Relaxed crystal structures

ZnFe2F8 (C2/m), relaxed in r2SCAN+U:
{"group": "C2/m", "cell": {"a": 9.419, "b": 6.177, "c": 4.803, "beta": 92.91}, "sites": [["Zn", "2a", 0, 0, 0], ["Fe", "4f", 0.25, 0.25, 0.5], ["F", "8j", 0.1042, 0.2265, 0.2183], ["F", "4i", 0.84, 0, 0.2955], ["F", "4i", 0.3425, 0, 0.3421]]}

Cs3Fe2F9 (P63/mmc), relaxed in r2SCAN+U:
{"group": "P6_3/mmc", "cell": {"a": 6.371, "c": 15.747}, "sites": [["Cs", "2b", 0, 0, 0.25], ["Cs", "4f", "1/3", "2/3", 0.5795], ["Fe", "4f", "1/3", "2/3", 0.1587], ["F", "6h", 0.4666, 0.9332, 0.25], ["F", "12k", 0.1873, 0.3746, 0.0994]]}
